Relaxed surfaces of SmRu2Ge2 (I4/mmm)

Miller indices refer to the conventional cell with roughly a = 4.2 Å, c = 9.9 Å. A slab's termination, or an adsorbate's site, needn't be the most stable one. Unless it was free, the lattice is the bulk crystal's, which may come from another functional.

A (001) slab (12 Ge, 12 Ru and 6 Sm atoms), relaxed in r2SCAN:
30
Lattice="6.0225 0 0 0 6.0225 0 0 0 30.3276" pbc="T T F"
Sm 0 0 8.25
Ge 3.011 0 9.004
Ge 0 3.011 9.006
Ru 1.537 1.536 10.216
Ru 4.485 1.536 10.216
Ru 1.537 4.486 10.216
Ru 4.485 4.486 10.216
Ge 0 0 11.366
Ge 3.011 3.011 11.437
Sm 3.011 0 12.658
Sm 0 3.011 12.663
Ge 0 0 13.989
Ge 3.011 3.011 14.025
Ru 1.501 1.506 15.164
Ru 4.522 1.506 15.164
Ru 1.501 4.517 15.164
Ru 4.522 4.517 15.164
Ge 3.011 0 16.303
Ge 0 3.011 16.339
Sm 0 0 17.664
Sm 3.011 3.011 17.669
Ge 3.011 0 18.89
Ge 0 3.011 18.961
Ru 1.537 1.475 20.112
Ru 4.485 1.475 20.112
Ru 1.537 4.548 20.112
Ru 4.485 4.548 20.112
Ge 0 0 21.321
Ge 3.011 3.011 21.324
Sm 0 3.011 22.078

A (001) slab (6 Ge, 6 Ru and 3 Sm atoms), relaxed in r2SCAN with the first 5 atoms held:
15
Lattice="4.2586 0 0 0 4.2586 0 0 0 29.014" pbc="T T F"
Ge 2.129 2.129 12.686
Ru 2.129 0 13.85
Ru 0 2.129 13.85
Ge 0 0 15.015
Sm 2.129 2.129 16.328
Ge 0 0 7.812
Ru 2.129 0 8.926
Ru 0 2.129 8.926
Ge 2.129 2.129 10.045
Sm 0 0 11.297
Ge 0 0 17.635
Ru 2.129 0 18.852
Ru 0 2.129 18.852
Ge 2.129 2.129 20.16
Sm 0 0 20.866
